Relaxed structures: CuCdAlS3

Biaxial strain was applied to CuCdAlS3 in the (001) plane. Positive strain is tensile. Indices refer to the conventional cell of the ordered crystal (Cm). The atoms and the rest of the lattice relaxed, so that the only stress is the imposed one.

CuCdAlS3 (Cm), relaxed in optB88-vdW (SIESTA):
{"group": "Cm", "cell": {"a": 12.989, "b": 3.89, "c": 5.6, "beta": 115.31}, "sites": [["Al", "2a", 0.1566, 0.5, 0.63], ["Cd", "2a", 0.3303, 0, 0.3137], ["Cu", "2a", 0.4988, 0.5, 0.9977], ["S", "2a", 0.0068, 0.5, 0.2285], ["S", "2a", 0.1493, 0, 0.8628], ["S", "2a", 0.3278, 0.5, 0.6072]]}

CuCdAlS3 (Cm), -2% biaxial strain in the (001) plane, relaxed in HSE06 (our DFT code):
{"group": "Cm", "cell": {"a": 12.616, "b": 3.773, "c": 5.676, "beta": 115.3}, "sites": [["Al", "2a", 0.3435, 0, 0.3707], ["Cd", "2a", 0.1728, 0.5, 0.6888], ["Cu", "2a", 0.0014, 0, 0.003], ["S", "2a", 0.1717, 0, 0.3944], ["S", "2a", 0.3492, 0.5, 0.14], ["S", "2a", 0.4918, 0, 0.7633]]}

CuCdAlS3 (Cm), -2% biaxial strain in the (001) plane, relaxed in PBEsol (our DFT code):
{"group": "Cm", "cell": {"a": 12.461, "b": 3.743, "c": 5.601, "beta": 115.24}, "sites": [["Al", "2a", 0.3438, 0, 0.3713], ["Cd", "2a", 0.173, 0.5, 0.6891], ["Cu", "2a", 0.0008, 0, 0.0016], ["S", "2a", 0.1682, 0, 0.3886], ["S", "2a", 0.3515, 0.5, 0.1368], ["S", "2a", 0.493, 0, 0.7727]]}

CuCdAlS3 (Cm), -2% biaxial strain in the (001) plane, relaxed in r2SCAN (our DFT code):
{"group": "Cm", "cell": {"a": 12.557, "b": 3.758, "c": 5.649, "beta": 115.25}, "sites": [["Al", "2a", 0.1564, 0.5, 0.6292], ["Cd", "2a", 0.3272, 0, 0.3103], ["Cu", "2a", 0.4988, 0.5, 0.9976], ["S", "2a", 0.0085, 0.5, 0.2323], ["S", "2a", 0.1489, 0, 0.86], ["S", "2a", 0.33, 0.5, 0.6104]]}

CuCdAlS3 (Cm), -2% biaxial strain in the (001) plane, relaxed in optB88-vdW (SIESTA):
{"group": "Cm", "cell": {"a": 12.73, "b": 3.812, "c": 5.725, "beta": 115.23}, "sites": [["Al", "2a", 0.3437, 0, 0.3707], ["Cd", "2a", 0.1727, 0.5, 0.6896], ["Cu", "2a", 0.0013, 0, 0.002], ["S", "2a", 0.1698, 0, 0.3913], ["S", "2a", 0.3506, 0.5, 0.1384], ["S", "2a", 0.4922, 0, 0.7682]]}

CuCdAlS3 (Cm), -1% biaxial strain in the (001) plane, relaxed in HSE06 (our DFT code):
{"group": "Cm", "cell": {"a": 12.746, "b": 3.812, "c": 5.617, "beta": 115.35}, "sites": [["Al", "2a", 0.3433, 0, 0.3706], ["Cd", "2a", 0.1714, 0.5, 0.6871], ["Cu", "2a", 0.0011, 0, 0.0029], ["S", "2a", 0.1729, 0, 0.3951], ["S", "2a", 0.3492, 0.5, 0.1397], ["S", "2a", 0.4924, 0, 0.7648]]}

CuCdAlS3 (Cm), -1% biaxial strain in the (001) plane, relaxed in PBEsol (our DFT code):
{"group": "Cm", "cell": {"a": 12.589, "b": 3.781, "c": 5.539, "beta": 115.27}, "sites": [["Al", "2a", 0.3437, 0, 0.3709], ["Cd", "2a", 0.1715, 0.5, 0.6876], ["Cu", "2a", 0.0007, 0, 0.0018], ["S", "2a", 0.1694, 0, 0.3894], ["S", "2a", 0.3516, 0.5, 0.1363], ["S", "2a", 0.4934, 0, 0.7743]]}

CuCdAlS3 (Cm), -1% biaxial strain in the (001) plane, relaxed in r2SCAN (our DFT code):
{"group": "Cm", "cell": {"a": 12.686, "b": 3.797, "c": 5.589, "beta": 115.31}, "sites": [["Al", "2a", 0.1564, 0.5, 0.6295], ["Cd", "2a", 0.3287, 0, 0.3121], ["Cu", "2a", 0.499, 0.5, 0.9976], ["S", "2a", 0.008, 0.5, 0.2306], ["S", "2a", 0.1488, 0, 0.8604], ["S", "2a", 0.3287, 0.5, 0.6096]]}

CuCdAlS3 (Cm), -1% biaxial strain in the (001) plane, relaxed in optB88-vdW (SIESTA):
{"group": "Cm", "cell": {"a": 12.861, "b": 3.851, "c": 5.663, "beta": 115.28}, "sites": [["Al", "2a", 0.3436, 0, 0.3704], ["Cd", "2a", 0.1711, 0.5, 0.6879], ["Cu", "2a", 0.0012, 0, 0.0021], ["S", "2a", 0.171, 0, 0.3921], ["S", "2a", 0.3507, 0.5, 0.1378], ["S", "2a", 0.4927, 0, 0.7699]]}

CuCdAlS3 (Cm), +1% biaxial strain in the (001) plane, relaxed in HSE06 (our DFT code):
{"group": "Cm", "cell": {"a": 12.929, "b": 3.889, "c": 5.501, "beta": 114.76}, "sites": [["Al", "2a", 0.1568, 0.5, 0.6843], ["Cd", "2a", 0.3312, 0, 0.3459], ["Cu", "2a", 0.4994, 0.5, 0.0011], ["S", "2a", 0.0065, 0.5, 0.7807], ["S", "2a", 0.1511, 0, 0.4414], ["S", "2a", 0.3247, 0.5, 0.0462]]}

CuCdAlS3 (Cm), +1% biaxial strain in the (001) plane, relaxed in PBEsol (our DFT code):
{"group": "Cm", "cell": {"a": 12.77, "b": 3.857, "c": 5.417, "beta": 114.67}, "sites": [["Al", "2a", 0.1567, 0.5, 0.6836], ["Cd", "2a", 0.3312, 0, 0.3468], ["Cu", "2a", 0.4998, 0.5, 0.0013], ["S", "2a", 0.0055, 0.5, 0.7885], ["S", "2a", 0.1483, 0, 0.4321], ["S", "2a", 0.3283, 0.5, 0.0473]]}

CuCdAlS3 (Cm), +1% biaxial strain in the (001) plane, relaxed in r2SCAN (our DFT code):
{"group": "Cm", "cell": {"a": 12.871, "b": 3.874, "c": 5.469, "beta": 114.73}, "sites": [["Al", "2a", 0.1566, 0.5, 0.6834], ["Cd", "2a", 0.3315, 0, 0.3475], ["Cu", "2a", 0.4994, 0.5, 0.0012], ["S", "2a", 0.0069, 0.5, 0.7864], ["S", "2a", 0.149, 0, 0.4366], ["S", "2a", 0.3263, 0.5, 0.0445]]}

CuCdAlS3 (Cm), +1% biaxial strain in the (001) plane, relaxed in optB88-vdW (SIESTA):
{"group": "Cm", "cell": {"a": 13.052, "b": 3.929, "c": 5.537, "beta": 114.71}, "sites": [["Al", "2a", 0.1567, 0.5, 0.6835], ["Cd", "2a", 0.3315, 0, 0.3478], ["Cu", "2a", 0.4992, 0.5, 0.0003], ["S", "2a", 0.0062, 0.5, 0.7857], ["S", "2a", 0.1494, 0, 0.4356], ["S", "2a", 0.3266, 0.5, 0.0467]]}

CuCdAlS3 (Cm), +2% biaxial strain in the (001) plane, relaxed in HSE06 (our DFT code):
{"group": "Cm", "cell": {"a": 12.956, "b": 3.927, "c": 5.443, "beta": 113.82}, "sites": [["Al", "2a", 0.1569, 0.5, 0.6847], ["Cd", "2a", 0.3323, 0, 0.3464], ["Cu", "2a", 0.4998, 0.5, 0.0011], ["S", "2a", 0.0059, 0.5, 0.781], ["S", "2a", 0.1513, 0, 0.4417], ["S", "2a", 0.3235, 0.5, 0.0447]]}

CuCdAlS3 (Cm), +2% biaxial strain in the (001) plane, relaxed in PBEsol (our DFT code):
{"group": "Cm", "cell": {"a": 12.795, "b": 3.895, "c": 5.355, "beta": 113.7}, "sites": [["Al", "2a", 0.1568, 0.5, 0.6836], ["Cd", "2a", 0.3324, 0, 0.3476], ["Cu", "2a", 0.5, 0.5, 0.0018], ["S", "2a", 0.005, 0.5, 0.7891], ["S", "2a", 0.1484, 0, 0.4319], ["S", "2a", 0.3272, 0.5, 0.0457]]}

CuCdAlS3 (Cm), +2% biaxial strain in the (001) plane, relaxed in r2SCAN (our DFT code):
{"group": "Cm", "cell": {"a": 12.896, "b": 3.912, "c": 5.408, "beta": 113.77}, "sites": [["Al", "2a", 0.1567, 0.5, 0.6835], ["Cd", "2a", 0.3328, 0, 0.3482], ["Cu", "2a", 0.4996, 0.5, 0.0015], ["S", "2a", 0.0064, 0.5, 0.7869], ["S", "2a", 0.1491, 0, 0.4365], ["S", "2a", 0.325, 0.5, 0.0429]]}

CuCdAlS3 (Cm), +2% biaxial strain in the (001) plane, relaxed in optB88-vdW (SIESTA):
{"group": "Cm", "cell": {"a": 13.078, "b": 3.968, "c": 5.473, "beta": 113.74}, "sites": [["Al", "2a", 0.1568, 0.5, 0.6836], ["Cd", "2a", 0.3328, 0, 0.3486], ["Cu", "2a", 0.4994, 0.5, 0.0005], ["S", "2a", 0.0057, 0.5, 0.7864], ["S", "2a", 0.1495, 0, 0.4354], ["S", "2a", 0.3255, 0.5, 0.0452]]}

CuCdAlS3 (Cm), +2% biaxial strain in the (001) plane, other dimensions held, relaxed in HSE06 (our DFT code):
{"group": "Cm", "cell": {"a": 13.009, "b": 3.927, "c": 5.581, "beta": 114.7}, "sites": [["Al", "2a", 0.1572, 0.5, 0.6857], ["Cd", "2a", 0.3313, 0, 0.3449], ["Cu", "2a", 0.4992, 0.5, 0.9985], ["S", "2a", 0.0063, 0.5, 0.7789], ["S", "2a", 0.1517, 0, 0.4445], ["S", "2a", 0.324, 0.5, 0.0472]]}

CuCdAlS3 (Cm), +2% biaxial strain in the (001) plane, other dimensions held, relaxed in PBEsol (our DFT code):
{"group": "Cm", "cell": {"a": 12.851, "b": 3.895, "c": 5.498, "beta": 114.65}, "sites": [["Al", "2a", 0.1567, 0.5, 0.6844], ["Cd", "2a", 0.3315, 0, 0.3458], ["Cu", "2a", 0.4998, 0.5, 0.0004], ["S", "2a", 0.0054, 0.5, 0.7877], ["S", "2a", 0.1484, 0, 0.4337], ["S", "2a", 0.3278, 0.5, 0.0477]]}

CuCdAlS3 (Cm), +2% biaxial strain in the (001) plane, other dimensions held, relaxed in r2SCAN (our DFT code):
{"group": "Cm", "cell": {"a": 12.952, "b": 3.912, "c": 5.55, "beta": 114.7}, "sites": [["Al", "2a", 0.1568, 0.5, 0.6846], ["Cd", "2a", 0.3318, 0, 0.3463], ["Cu", "2a", 0.4994, 0.5, 0.9995], ["S", "2a", 0.0067, 0.5, 0.7851], ["S", "2a", 0.1493, 0, 0.439], ["S", "2a", 0.3257, 0.5, 0.0451]]}

CuCdAlS3 (Cm), +2% biaxial strain in the (001) plane, other dimensions held, relaxed in optB88-vdW (SIESTA):
{"group": "Cm", "cell": {"a": 13.133, "b": 3.968, "c": 5.621, "beta": 114.68}, "sites": [["Al", "2a", 0.1569, 0.5, 0.6844], ["Cd", "2a", 0.3317, 0, 0.3466], ["Cu", "2a", 0.4992, 0.5, 0.9991], ["S", "2a", 0.006, 0.5, 0.7845], ["S", "2a", 0.1497, 0, 0.4376], ["S", "2a", 0.3261, 0.5, 0.0474]]}
